Relaxed surfaces of SnPt4 (P4/m)

Miller indices refer to the conventional cell with roughly a = 8.9 Å, c = 4.0 Å. A slab's termination, or an adsorbate's site, needn't be the most stable one. Unless it was free, the lattice is the bulk crystal's, which may come from another functional.

A (311) slab (80 Pt and 20 Sn atoms), relaxed in PBEsol:
100
Lattice="9.7658 0 0 4.8642 14.1066 0 0 0 23.5445" pbc="T T F"
Sn 3.253 0.034 6.992
Sn 3.24 5.639 7.038
Sn 8.108 8.443 7.03
Sn 13.018 11.289 7.004
Pt 8.145 0.08 7.197
Pt 0.749 1.443 7.21
Pt 5.745 1.48 7.189
Pt 3.246 2.844 7.2
Pt 8.137 2.823 7.224
Pt 10.488 4.22 7.208
Pt 10.529 7.044 7.19
Pt 3.244 8.429 7.209
Pt 5.69 9.862 7.201
Pt 10.589 9.878 7.208
Pt 8.118 11.286 7.204
Pt 5.692 12.704 7.18
Pt 10.557 12.739 7.223
Pt 5.749 4.207 7.292
Pt 8.114 5.563 7.3
Pt 5.701 7.007 7.325
Sn 6.514 0.049 9.406
Sn 1.619 2.853 9.42
Sn 11.387 8.435 9.424
Sn 6.473 11.256 9.423
Pt 13.802 12.678 9.427
Pt 1.643 0.004 9.457
Pt 4.059 1.413 9.453
Pt 4.074 4.272 9.484
Pt 11.394 5.65 9.471
Pt 4.073 7.05 9.536
Pt 8.911 7.063 9.495
Pt 6.497 8.454 9.527
Pt 4.04 9.863 9.484
Pt 8.933 9.862 9.476
Pt 11.371 11.285 9.468
Pt 8.915 12.686 9.486
Pt 8.975 1.404 9.559
Pt 6.523 2.841 9.565
Pt 8.942 4.221 9.585
Pt 6.509 5.642 9.559
Pt 4.865 0.023 11.713
Pt 12.192 9.864 11.741
Pt 4.859 11.286 11.735
Pt 12.174 12.707 11.7
Pt 2.432 1.424 11.772
Pt 7.315 1.424 11.772
Pt 9.765 2.824 11.832
Sn 4.871 2.875 11.772
Pt 2.438 4.236 11.769
Pt 7.32 4.247 11.845
Pt 4.87 5.667 11.809
Sn 9.745 5.678 11.772
Pt 2.433 7.057 11.775
Pt 7.302 7.09 11.803
Pt 4.864 8.477 11.772
Pt 9.747 8.477 11.772
Pt 7.296 9.897 11.769
Sn 9.749 11.276 11.773
Pt 7.291 12.718 11.775
Sn 4.857 14.079 11.772
Pt 8.107 0.006 13.979
Pt 5.655 1.443 13.985
Pt 3.231 8.5 14.017
Pt 5.656 9.904 14.008
Pt 10.583 9.891 14.049
Pt 12.985 11.312 13.986
Pt 10.553 12.732 13.959
Pt 0.805 1.435 14.092
Pt 3.221 2.843 14.087
Sn 8.116 2.798 14.139
Pt 5.693 4.276 14.118
Pt 10.58 4.267 14.059
Sn 3.255 5.698 14.122
Pt 8.123 5.669 14.077
Pt 5.689 7.091 14.06
Pt 10.561 7.092 14.069
Sn 8.107 8.518 14.121
Pt 8.1 11.303 14.074
Pt 5.655 12.682 14.061
Sn 8.109 14.101 14.124
Pt 4.027 9.947 16.22
Pt 11.38 11.39 16.245
Pt 1.619 0.004 16.344
Pt 6.493 0.025 16.321
Pt 4.115 1.404 16.335
Pt 6.485 2.767 16.348
Pt 8.938 4.214 16.322
Pt 11.376 5.668 16.34
Pt 4.039 7.092 16.344
Pt 8.905 7.075 16.337
Pt 6.484 8.524 16.336
Pt 9.007 12.734 16.337
Pt 13.746 12.747 16.253
Pt 8.885 1.367 16.355
Pt 4.036 4.25 16.364
Pt 8.965 9.91 16.354
Sn 6.476 5.665 16.54
Sn 11.386 8.511 16.514
Sn 6.488 11.315 16.507
Sn 1.611 2.813 16.553

A (211) slab (64 Pt and 16 Sn atoms), relaxed in PBEsol with the first 32 atoms held:
80
Lattice="9.7658 0 0 -3.2678 11.5136 0 0 0 25.2899" pbc="T T F"
Pt -0.844 5.999 10.53
Pt 4.072 5.993 10.555
Sn 1.63 7.364 10.846
Pt 6.482 7.362 10.83
Pt 4.045 8.747 11.113
Pt -0.824 8.763 11.109
Sn 6.465 10.121 11.391
Pt 1.61 10.152 11.382
Pt 2.432 0.013 11.669
Pt 7.315 0.013 11.669
Sn 4.897 1.419 11.946
Pt -0.014 1.388 11.956
Pt 2.42 2.777 12.228
Pt 7.317 2.793 12.224
Sn -0.034 4.176 12.491
Pt 4.88 4.178 12.507
Pt 2.441 5.541 12.807
Pt 7.29 5.547 12.783
Pt -0.019 6.924 13.079
Pt 4.864 6.924 13.079
Pt 2.438 8.301 13.376
Pt 7.288 8.307 13.352
Sn -0.004 9.672 13.668
Pt 4.848 9.67 13.651
Pt -2.457 11.071 13.93
Pt 2.411 11.055 13.935
Pt 3.244 0.947 14.203
Sn 8.099 0.916 14.212
Pt 0.798 2.321 14.49
Pt 5.681 2.321 14.49
Sn 3.263 3.727 14.768
Pt 8.118 3.696 14.777
Pt 5.656 1.213 7.413
Pt 0.7 1.153 7.49
Pt 8.103 2.415 7.595
Pt 3.22 2.475 7.579
Pt 0.717 3.813 7.759
Pt 5.739 3.792 7.824
Sn 3.222 5.178 7.846
Pt 8.121 5.109 8.075
Pt 0.779 6.499 8.302
Pt 5.688 6.431 8.36
Sn -1.657 7.864 8.391
Pt 3.222 7.799 8.583
Sn 3.233 10.513 8.627
Pt 5.67 9.149 8.864
Pt 0.804 9.184 8.895
Pt -1.699 10.539 9.074
Pt 8.764 0.336 9.378
Pt 3.977 0.396 9.351
Sn 1.653 1.863 9.752
Pt 6.511 1.871 9.811
Pt 4.103 3.272 10.038
Pt -0.784 3.21 10.054
Pt 1.647 4.634 10.248
Pt 6.529 4.632 10.296
Pt 5.659 5.096 14.982
Pt 0.805 5.088 15.059
Sn -1.685 6.473 15.305
Pt 3.216 6.512 15.267
Pt 0.777 7.868 15.512
Pt 5.678 7.899 15.548
Pt 3.339 9.341 16.049
Pt -1.604 9.351 15.99
Pt 0.884 10.601 16.267
Pt 5.727 10.625 16.301
Pt 6.531 0.49 16.455
Sn 1.683 0.477 16.636
Pt 4.082 1.846 16.725
Pt 8.957 1.829 16.692
Pt 1.645 3.187 16.991
Sn 6.51 3.137 17.212
Pt -0.821 4.549 17.275
Pt 4.054 4.543 17.261
Pt 6.503 5.866 17.494
Pt -0.867 7.284 17.707
Pt 4.096 7.282 17.67
Sn 1.629 5.796 17.758
Pt 1.621 8.449 17.872
Sn 6.477 8.568 18.097

A (221) slab (80 Pt and 20 Sn atoms), relaxed in PBEsol with the first 40 atoms held:
100
Lattice="11.9683 0 0 5.3328 10.7145 0 0 0 26.8924" pbc="T T F"
Pt 6.635 4.109 11.094
Pt 15.286 9.467 11.094
Pt 11.943 0.736 11.338
Pt 8.622 6.076 11.324
Pt 1.991 2.696 11.595
Sn 10.608 8.058 11.562
Pt 3.989 4.667 11.839
Pt 12.624 10.036 11.83
Sn 9.274 1.337 12.088
Pt 5.967 6.651 12.07
Pt 11.286 3.284 12.331
Pt 7.969 8.641 12.331
Sn 13.299 5.231 12.574
Pt 9.97 10.631 12.592
Pt 6.615 1.9 12.823
Pt 15.282 7.246 12.832
Pt 8.613 3.872 13.067
Sn 5.329 9.224 13.1
Pt 1.982 0.491 13.339
Pt 10.63 5.832 13.324
Pt 3.969 2.458 13.568
Pt 12.62 7.815 13.568
Pt 5.956 4.425 13.797
Pt 14.61 9.799 13.812
Sn 7.942 6.407 14.036
Pt 11.293 1.044 14.069
Pt 13.291 3.016 14.313
Pt 9.957 8.385 14.303
Pt 3.301 5 14.544
Sn 11.941 10.4 14.561
Pt 8.62 1.632 14.805
Pt 5.302 6.99 14.805
Sn 10.632 3.579 15.048
Pt 7.304 8.979 15.066
Pt 3.949 0.249 15.297
Pt 12.616 5.595 15.306
Pt 5.947 2.22 15.541
Sn 14.631 7.573 15.574
Pt 7.963 4.18 15.798
Pt 16.617 9.554 15.812
Sn 2.601 4.812 7.211
Pt 4.542 6.699 7.62
Sn 6.594 8.623 7.662
Pt 9.936 3.38 7.905
Pt 11.954 5.315 8.022
Sn 5.288 1.848 8.12
Pt 8.566 10.632 8.097
Pt 13.895 7.31 8.191
Pt 15.933 9.208 8.418
Pt 7.361 3.827 8.487
Pt 9.353 5.813 8.621
Pt 0.638 0.435 8.659
Pt 2.635 2.507 8.722
Pt 11.265 7.75 8.891
Sn 13.287 9.805 8.97
Pt 4.738 4.339 9.077
Pt 9.942 0.994 9.313
Pt 6.738 6.333 9.279
Sn 12.021 2.938 9.446
Pt 8.667 8.277 9.518
Pt 10.702 10.267 9.769
Pt 13.993 4.951 9.898
Pt 7.294 1.543 10.017
Sn 3.994 6.903 10.163
Pt 6.001 8.882 10.386
Pt 9.278 3.52 10.459
Sn 2.673 0.193 10.648
Pt 11.303 5.485 10.671
Pt 4.661 2.131 10.854
Pt 13.282 7.489 10.887
Pt 1.308 0.789 15.982
Pt 9.991 6.133 15.958
Pt 11.919 8.146 16.195
Pt 3.267 2.842 16.269
Pt 13.922 10.124 16.426
Sn 5.289 4.757 16.453
Pt 10.581 1.324 16.673
Pt 7.343 6.788 16.79
Pt 12.566 3.303 16.92
Pt 5.892 0.026 17.367
Pt 14.364 5.325 17.383
Sn 9.272 8.811 17.367
Pt 4.771 7.348 17.615
Pt 6.65 9.289 17.713
Pt 9.888 3.87 17.786
Pt 3.198 0.654 17.948
Sn 7.836 2.039 17.871
Pt 14.185 7.856 18.23
Pt 5.243 2.523 18.258
Pt 7.254 4.621 18.428
Pt 9.468 6.414 18.53
Pt 16.042 9.754 18.531
Pt 0.634 0.954 18.623
Sn 12.113 5.847 18.744
Pt 11.573 8.408 18.8
Pt 4.616 5.047 18.937
Pt 13.45 10.299 19.002
Sn 2.672 3.103 19.11
Pt 10.058 1.473 19.267
Pt 11.964 3.356 19.493

A (201) slab (64 Pt and 16 Sn atoms), relaxed in PBEsol with the first 28 atoms held:
80
Lattice="8.9115 0 0 0 11.9683 0 0 0 25.8914" pbc="T T F"
Sn 7.157 0.028 10.993
Pt 2.656 6.001 11.002
Pt 8.034 2.687 11.291
Pt 3.574 8.655 11.306
Pt 0 5.333 11.601
Pt 4.456 11.317 11.601
Pt 5.338 2.011 11.897
Pt 0.878 7.979 11.912
Pt 6.256 4.664 12.201
Sn 1.755 10.638 12.21
Pt 2.671 1.339 12.5
Pt 7.148 7.32 12.503
Sn 3.544 4.026 12.773
Pt 8.014 9.977 12.803
Pt 0 0.682 13.089
Pt 4.456 6.666 13.089
Pt 0.898 3.355 13.374
Sn 5.368 9.306 13.405
Pt 6.241 0.025 13.677
Pt 1.763 6.013 13.674
Sn 7.157 2.694 13.967
Pt 2.656 8.668 13.976
Pt 8.034 5.353 14.266
Pt 3.574 11.321 14.28
Pt 4.456 2.015 14.576
Pt 0 7.999 14.576
Pt 5.338 4.677 14.871
Pt 0.878 10.645 14.886
Pt 4.331 1.531 7.45
Sn 5.279 4.086 7.435
Pt 8.667 7.595 7.455
Pt 0.812 10.221 7.642
Sn 7 9.572 7.837
Pt 1.707 0.812 7.884
Pt 6.156 6.63 7.878
Pt 2.53 3.456 8.1
Pt 8.005 0.188 8.338
Pt 3.541 6.018 8.354
Pt 0.024 2.752 8.595
Pt 4.548 8.69 8.632
Pt 0.853 5.378 8.899
Pt 5.371 11.414 8.88
Sn 1.905 8.045 8.953
Pt 6.362 2.107 9.131
Pt 7.214 4.645 9.47
Pt 2.768 10.665 9.459
Sn 3.516 1.376 9.889
Pt 8.017 7.294 9.95
Pt 4.487 3.994 10.116
Pt 0.027 9.947 10.176
Sn 5.338 6.662 10.432
Pt 0.882 0.659 10.482
Pt 6.277 9.372 10.686
Pt 1.76 3.358 10.758
Pt 6.288 7.296 15.141
Sn 1.775 1.296 15.2
Pt 7.129 10.031 15.396
Pt 2.652 4.057 15.465
Pt 7.996 0.689 15.673
Sn 3.578 6.669 15.695
Pt 0.005 3.334 15.943
Pt 4.459 9.29 16.012
Pt 0.76 5.982 16.404
Sn 5.242 0.022 16.602
Pt 6.164 2.653 16.707
Pt 1.723 8.644 16.69
Pt 2.695 11.177 17.073
Pt 3.449 2.004 17.225
Pt 8.047 8.014 17.177
Sn 7.198 5.282 17.398
Pt 4.489 4.624 17.519
Pt 0.016 10.536 17.562
Pt 0.974 1.086 17.793
Pt 5.453 7.251 17.788
Pt 6.32 9.89 18.005
Pt 7.29 0.516 18.229
Sn 1.822 4.026 18.205
Pt 2.798 6.609 18.189
Pt 8.218 3.047 18.452
Sn 3.69 9.176 18.676

A (110) slab (64 Pt and 16 Sn atoms), relaxed in PBEsol with the first 28 atoms held:
80
Lattice="7.989 0 0 0 12.6028 0 0 0 26.9246" pbc="T T F"
Pt 1.997 1.886 11.567
Pt 5.992 1.886 11.567
Pt 1.997 8.169 11.555
Pt 5.992 8.169 11.555
Pt 0 3.788 12.172
Pt 3.995 3.788 12.172
Sn 0 10.048 12.194
Sn 3.995 10.048 12.194
Pt 1.997 5.675 12.796
Pt 5.992 5.675 12.796
Pt 1.997 11.964 12.814
Pt 5.992 11.964 12.814
Pt 0 7.545 13.441
Pt 3.995 7.545 13.441
Sn 0 1.265 13.483
Sn 3.995 1.265 13.483
Pt 1.997 3.151 14.079
Pt 5.992 3.151 14.079
Pt 1.997 9.452 14.079
Pt 5.992 9.452 14.079
Sn 0 5.036 14.675
Sn 3.995 5.036 14.675
Pt 0 11.36 14.717
Pt 3.995 11.36 14.717
Pt 1.997 6.94 15.344
Pt 5.992 6.94 15.344
Pt 1.997 0.626 15.362
Pt 5.992 0.626 15.362
Sn 3.995 7.48 7.29
Pt 0 1.223 7.523
Pt 1.873 3.161 7.977
Pt 6.116 3.161 7.977
Pt 2.084 9.419 7.986
Pt 5.905 9.419 7.986
Sn 0 11.219 8.144
Sn 3.995 11.354 8.161
Pt 3.995 5.015 8.462
Pt 0 5.112 8.565
Pt 2.133 0.5 8.982
Pt 5.856 0.5 8.982
Pt 1.998 6.869 9.042
Pt 5.991 6.869 9.042
Sn 3.995 2.454 9.455
Pt 0 8.696 9.589
Sn 0 2.572 9.769
Pt 3.995 8.793 9.791
Pt 1.931 10.722 10.321
Pt 6.059 10.722 10.321
Pt 2.025 4.474 10.367
Pt 5.964 4.474 10.367
Pt 0 0.03 10.882
Pt 0 6.336 10.943
Pt 3.995 6.301 10.947
Pt 3.995 12.586 10.936
Pt 0 2.544 16.013
Pt 3.995 2.543 15.996
Sn 3.995 8.818 15.987
Sn 0 8.859 16.06
Pt 1.945 10.706 16.544
Pt 6.044 10.706 16.544
Pt 2.041 4.406 16.581
Pt 5.948 4.406 16.581
Pt 3.995 0.035 17.094
Pt 0 6.376 17.113
Pt 0 0.098 17.328
Pt 3.995 6.381 17.333
Pt 1.94 1.955 17.891
Pt 6.049 1.955 17.891
Pt 2.073 8.287 17.959
Pt 5.916 8.287 17.959
Pt 3.995 10.207 18.346
Pt 0 10.221 18.542
Sn 0 3.64 18.682
Sn 3.995 3.829 18.757
Pt 1.86 5.676 18.924
Pt 6.129 5.676 18.924
Pt 2.052 12.01 18.869
Pt 5.937 12.01 18.869
Pt 3.995 1.203 19.425
Sn 0 7.695 19.599

A (101) slab (48 Pt and 12 Sn atoms), relaxed in PBEsol with the first 24 atoms held:
60
Lattice="8.9115 0 0 0 9.7658 0 0 0 24.8563" pbc="T T F"
Pt 7.148 3.252 10.426
Sn 7.157 8.166 10.412
Pt 4.456 2.451 10.785
Pt 4.456 7.334 10.785
Pt 1.763 1.65 11.144
Sn 1.755 6.502 11.158
Pt 8.034 0.842 11.506
Pt 8.014 5.691 11.521
Pt 5.338 0.014 11.877
Sn 5.368 4.869 11.89
Pt 2.656 4.087 12.24
Pt 2.671 8.955 12.247
Pt 0 3.268 12.608
Pt 0 8.151 12.608
Pt 6.256 2.448 12.975
Pt 6.241 7.346 12.968
Sn 3.544 1.667 13.325
Pt 3.574 6.522 13.338
Pt 0.898 0.844 13.694
Pt 0.878 5.694 13.709
Sn 7.157 0.034 14.057
Pt 7.148 4.886 14.071
Pt 4.456 4.085 14.43
Pt 4.456 8.968 14.43
Pt 4.353 0.847 7.447
Sn 1.751 4.938 7.488
Pt 4.418 5.787 7.462
Pt 1.755 0.127 7.759
Sn 5.409 3.282 7.975
Pt 8.019 4.168 8.051
Pt 8.085 9.085 8.061
Pt 5.422 8.249 8.264
Pt 2.597 2.598 8.547
Pt 2.655 7.442 8.572
Pt 8.898 1.768 8.781
Pt 0.033 6.61 8.815
Pt 6.344 0.96 9.268
Pt 6.321 5.825 9.32
Sn 3.579 0.027 9.771
Pt 3.576 4.888 9.78
Pt 0.886 4.095 10.079
Pt 0.903 8.948 10.135
Pt 1.765 3.277 14.727
Sn 1.761 8.131 14.729
Pt 7.988 7.338 15.047
Pt 8.006 2.437 15.104
Pt 5.307 1.611 15.59
Sn 5.208 6.431 15.704
Pt 2.708 0.779 15.921
Pt 2.636 5.529 15.993
Pt 0.036 9.668 16.326
Pt 0.027 4.755 16.406
Pt 6.273 3.98 16.611
Pt 6.211 8.941 16.594
Pt 3.409 8.076 16.797
Sn 3.55 3.228 17.045
Pt 0.912 2.366 17.115
Pt 0.868 7.2 17.079
Pt 7.206 6.483 17.385
Sn 7.218 1.568 17.627

A (100) slab (64 Pt and 16 Sn atoms), relaxed in PBEsol:
80
Lattice="7.989 0 0 0 8.9115 0 0 0 32.1031" pbc="T T F"
Pt 1.997 0.086 7.489
Pt 0.009 4.486 7.5
Sn 0.036 7.154 7.943
Sn 3.952 7.205 7.965
Pt 1.911 2.691 8.174
Pt 6.12 2.706 8.224
Pt 5.836 5.461 8.767
Pt 2.108 5.41 8.898
Pt 7.946 0.833 9.039
Pt 4.053 0.952 8.992
Sn 4.008 3.602 9.581
Pt 5.982 8.019 9.707
Sn 0.015 3.532 9.938
Pt 1.993 7.994 9.938
Pt 7.949 6.237 10.658
Pt 4.019 6.274 10.696
Pt 1.986 1.716 10.801
Pt 6.008 1.677 10.784
Pt 5.957 4.436 11.515
Pt 2.029 4.455 11.578
Pt 4.015 8.89 11.608
Pt 7.964 8.863 11.641
Pt 4.003 2.669 12.401
Pt 7.984 2.665 12.536
Pt 1.986 7.142 12.491
Pt 5.996 7.131 12.476
Sn 7.979 5.347 13.316
Sn 4.003 5.352 13.345
Pt 2.007 0.878 13.391
Pt 5.982 0.871 13.399
Pt 2.03 3.57 14.27
Pt 5.959 3.574 14.258
Pt 3.996 7.995 14.263
Pt 7.985 7.998 14.286
Sn 3.995 1.771 15.112
Sn 7.988 1.762 15.154
Pt 1.993 6.227 15.153
Pt 5.996 6.236 15.166
Pt 1.997 0 16.046
Pt 0 4.447 16.022
Pt 5.992 0 16.057
Pt 3.994 4.464 16.081
Pt 2.001 2.676 16.937
Sn 3.993 7.149 16.949
Pt 5.987 2.684 16.95
Sn 0.001 7.14 16.991
Pt 0.002 0.916 17.84
Pt 3.99 0.913 17.818
Pt 1.965 5.337 17.845
Pt 6.025 5.342 17.833
Pt 1.987 8.04 18.704
Pt 6.001 8.033 18.712
Sn 0.008 3.559 18.758
Sn 3.985 3.565 18.787
Pt 2.001 1.78 19.627
Pt 5.98 1.769 19.612
Pt 3.989 6.247 19.567
Pt 0.008 6.243 19.702
Pt 0.021 0.022 20.495
Pt 3.969 0.049 20.462
Pt 6.023 4.456 20.525
Pt 1.963 4.476 20.588
Pt 2.013 7.234 21.319
Pt 5.98 7.195 21.302
Pt 0.024 2.638 21.407
Pt 3.955 2.674 21.445
Pt 5.988 0.918 22.165
Sn 4.01 5.379 22.165
Pt 1.987 0.892 22.396
Sn 0.013 5.31 22.522
Pt 0.059 7.959 23.111
Pt 3.952 8.078 23.064
Pt 6.102 3.501 23.205
Pt 1.841 3.45 23.336
Pt 2.125 6.206 23.879
Pt 5.905 6.22 23.929
Sn 7.946 1.706 24.138
Sn 4.03 1.758 24.16
Pt 4.003 4.426 24.603
Pt 5.991 8.826 24.614

A (111) slab (64 Pt and 16 Sn atoms), relaxed in PBEsol:
80
Lattice="9.7658 0 0 1.6339 9.6282 0 0 0 27.1369" pbc="T T F"
Sn 1.439 3.074 7.209
Pt 6.385 3.059 7.465
Pt 7.197 7.797 7.493
Pt 2.255 7.907 7.453
Sn 4.956 0.775 7.703
Pt 9.741 0.847 7.93
Pt 5.667 5.606 7.959
Pt 10.48 5.645 7.968
Pt 9.634 8.236 8.341
Pt 3.887 3.464 8.367
Pt 4.756 8.195 8.42
Pt 8.85 3.433 8.485
Pt 2.529 1.178 8.991
Sn 3.22 5.985 9.013
Pt 7.322 1.125 9.148
Pt 8.149 6.026 9.276
Pt 1.57 3.794 9.895
Sn 6.492 3.887 9.941
Pt 2.443 8.728 9.935
Pt 7.356 8.664 9.968
Pt 4.868 1.66 10.449
Sn 9.723 1.663 10.521
Pt 5.735 6.494 10.601
Pt 10.569 6.502 10.57
Sn 4.89 9.073 11.144
Pt 4.037 4.27 11.159
Pt 9.783 9.073 11.231
Pt 8.951 4.268 11.266
Pt 2.449 2.033 11.849
Pt 3.26 6.857 11.799
Pt 7.285 2.054 11.871
Pt 8.164 6.874 11.921
Sn 1.601 4.702 12.584
Pt 6.494 4.676 12.586
Pt 2.469 9.47 12.581
Pt 7.306 9.487 12.56
Pt 9.752 2.433 13.23
Sn 4.881 2.486 13.224
Pt 5.7 7.288 13.214
Pt 10.593 7.27 13.247
Sn 8.115 0.242 13.913
Pt 3.244 0.295 13.907
Pt 4.037 5.086 13.89
Pt 8.93 5.068 13.923
Pt 2.395 2.887 14.556
Pt 7.324 2.87 14.577
Sn 3.263 7.654 14.553
Pt 8.136 7.681 14.551
Pt 6.466 5.483 15.216
Pt 0.781 0.695 15.288
Pt 5.711 0.674 15.266
Pt 1.604 5.499 15.338
Pt 4.847 3.284 15.906
Pt 5.679 8.088 15.871
Sn 9.74 3.284 15.993
Pt 10.593 8.087 15.978
Pt 8.895 5.863 16.536
Sn 3.274 1.065 16.616
Pt 4.061 5.854 16.566
Pt 8.128 1.068 16.688
Pt 2.422 3.628 17.202
Pt 7.274 3.693 17.169
Sn 8.138 8.47 17.196
Pt 3.294 8.562 17.242
Pt 6.481 6.33 17.861
Pt 5.674 1.603 17.989
Pt 0.701 1.55 18.146
Sn 1.644 6.372 18.124
Pt 9.874 4.162 18.717
Pt 5.78 8.924 18.652
Pt 4.996 4.121 18.796
Pt 10.743 8.893 18.77
Pt 3.256 1.882 19.207
Pt 4.15 6.712 19.169
Pt 8.963 6.75 19.178
Sn 8.04 1.953 19.434
Pt 7.433 4.559 19.644
Pt 2.609 4.45 19.684
Pt 8.245 9.297 19.672
Sn 3.426 9.283 19.928

A (101) slab (48 Pt and 12 Sn atoms), relaxed in PBEsol with the first 22 atoms held:
60
Lattice="8.9115 0 0 0 9.7658 0 0 0 25.2153" pbc="T T F"
Pt 4.456 2.451 10.785
Pt 4.456 7.334 10.785
Pt 1.763 1.65 11.144
Sn 1.755 6.502 11.158
Pt 8.034 0.842 11.506
Pt 8.014 5.691 11.521
Pt 5.338 0.014 11.877
Sn 5.368 4.869 11.89
Pt 2.656 4.087 12.24
Pt 2.671 8.955 12.247
Pt 0 3.268 12.608
Pt 0 8.151 12.608
Pt 6.256 2.448 12.975
Pt 6.241 7.346 12.968
Sn 3.544 1.667 13.325
Pt 3.574 6.522 13.338
Pt 0.898 0.844 13.694
Pt 0.878 5.694 13.709
Sn 7.157 0.034 14.057
Pt 7.148 4.886 14.071
Pt 4.456 4.085 14.43
Pt 4.456 8.968 14.43
Pt 4.375 5.753 7.448
Sn 1.74 4.914 7.514
Pt 1.682 0.092 7.827
Pt 8.035 4.159 8.047
Sn 5.372 3.283 8.07
Pt 8.034 9.076 8.124
Pt 5.487 8.175 8.319
Pt 2.63 2.544 8.634
Pt 2.655 7.432 8.6
Pt 8.851 1.772 8.781
Pt 0.017 6.603 8.848
Pt 6.243 0.989 9.196
Pt 6.291 5.744 9.332
Sn 3.718 0.089 9.493
Pt 3.551 4.899 9.794
Pt 0.876 4.091 10.092
Pt 0.927 8.953 10.166
Pt 7.142 3.245 10.449
Sn 7.141 8.173 10.457
Pt 1.771 3.249 14.722
Sn 1.789 8.118 14.778
Pt 7.991 2.428 15.112
Pt 8.017 7.345 15.073
Sn 5.353 6.497 15.446
Pt 5.252 1.633 15.643
Pt 2.687 0.668 15.947
Pt 2.54 5.526 15.937
Pt 0.028 9.648 16.344
Pt 8.908 4.747 16.404
Pt 6.215 8.952 16.607
Pt 6.335 3.927 16.697
Pt 3.526 7.986 16.858
Pt 0.928 2.337 17.096
Sn 3.501 3.214 17.095
Pt 0.828 7.187 17.133
Pt 7.138 6.444 17.438
Sn 7.232 1.553 17.651
Pt 4.538 5.63 17.756

A (110) slab (64 Pt and 16 Sn atoms), relaxed in PBEsol:
80
Lattice="7.989 0 0 0 12.6028 0 0 0 26.8828" pbc="T T F"
Pt 1.997 3.294 7.531
Pt 1.997 9.425 7.47
Sn 0.052 11.292 7.75
Sn 3.942 11.292 7.75
Pt 0.053 5.179 8.058
Pt 3.942 5.179 8.058
Pt 5.992 0.474 8.429
Pt 1.997 0.56 8.413
Pt 5.992 6.836 8.587
Pt 1.997 6.977 8.584
Sn 4.199 2.494 8.682
Sn 7.785 2.494 8.682
Pt 4.09 8.702 8.954
Pt 7.894 8.702 8.954
Pt 5.992 10.607 9.551
Pt 5.992 4.366 9.651
Pt 1.997 4.529 9.847
Pt 1.997 10.711 9.782
Pt 3.996 0.01 10.292
Pt 7.987 0.01 10.292
Pt 4.008 6.359 10.433
Pt 7.976 6.359 10.433
Pt 1.997 1.948 10.791
Pt 5.992 1.89 10.864
Pt 1.997 8.208 11.016
Pt 5.992 8.195 10.972
Pt 4.011 3.752 11.503
Pt 7.973 3.752 11.503
Sn 4.028 10.028 11.489
Sn 7.955 10.028 11.489
Pt 5.992 11.987 12.125
Pt 5.992 5.655 12.229
Pt 1.997 12.014 12.157
Pt 1.997 5.689 12.258
Sn 0.021 1.302 12.798
Sn 3.974 1.302 12.798
Pt 4 7.564 12.907
Pt 7.984 7.564 12.907
Pt 5.992 3.14 13.45
Pt 1.997 3.162 13.433
Pt 5.992 9.447 13.44
Pt 1.997 9.457 13.443
Pt 0.005 11.34 13.975
Pt 3.989 11.34 13.975
Sn 4.015 4.999 14.085
Sn 7.968 4.999 14.085
Pt 5.992 0.613 14.625
Pt 1.997 0.646 14.654
Pt 5.992 6.89 14.726
Pt 1.997 6.918 14.757
Pt 0.016 2.55 15.38
Pt 3.978 2.55 15.38
Sn 0.034 8.876 15.394
Sn 3.961 8.876 15.394
Pt 1.997 10.709 15.911
Pt 5.992 10.696 15.867
Pt 1.997 4.411 16.019
Pt 5.992 4.354 16.091
Pt 0.013 12.545 16.45
Pt 3.981 12.545 16.45
Pt 0.002 6.291 16.59
Pt 3.993 6.291 16.59
Pt 5.992 1.772 17.036
Pt 5.992 8.193 17.101
Pt 1.997 1.935 17.232
Pt 1.997 8.298 17.332
Pt 0.095 10.203 17.929
Pt 3.899 10.203 17.929
Sn 0.205 3.807 18.2
Sn 3.79 3.807 18.2
Pt 5.992 11.927 18.298
Pt 1.997 12.068 18.296
Pt 5.992 5.742 18.469
Pt 1.997 5.827 18.454
Pt 4.047 1.122 18.825
Pt 7.936 1.122 18.825
Sn 4.047 7.613 19.133
Sn 7.937 7.613 19.133
Pt 5.992 3.007 19.351
Pt 5.992 9.479 19.413

A (100) slab (32 Pt and 8 Sn atoms), relaxed in PBEsol with the first 20 atoms held:
40
Lattice="3.9945 0 0 0 8.9115 0 0 0 31.2211" pbc="T T F"
Pt 0 0 11.596
Pt 1.997 4.456 11.596
Pt 0 2.656 12.494
Pt 1.997 7.148 12.473
Pt 1.997 0.878 13.359
Sn 0 5.368 13.35
Pt 1.997 3.574 14.266
Pt 0 8.014 14.252
Sn 0 1.755 15.14
Pt 1.997 6.241 15.17
Pt 1.997 0 16.052
Pt 0 4.456 16.052
Pt 1.997 2.671 16.933
Sn 0 7.157 16.963
Pt 1.997 5.338 17.837
Pt 0 0.898 17.851
Pt 1.997 8.034 18.744
Sn 0 3.544 18.753
Pt 1.997 1.763 19.63
Pt 0 6.256 19.609
Pt 0 4.356 7.401
Pt 1.997 0.008 7.456
Sn 0 7.083 7.72
Pt 1.997 2.682 8.034
Pt 1.997 5.493 8.823
Pt 0 0.929 8.989
Sn 0 3.526 9.862
Pt 1.997 8.016 9.92
Pt 0 6.232 10.623
Pt 1.997 1.749 10.746
Pt 0 0.021 20.484
Pt 1.997 4.493 20.545
Pt 1.997 7.202 21.302
Pt 0 2.637 21.375
Pt 1.997 0.867 22.295
Sn 0 5.278 22.428
Pt 0 8.094 23.108
Pt 1.997 3.481 23.178
Pt 1.997 6.349 23.814
Sn 0 1.717 24.036
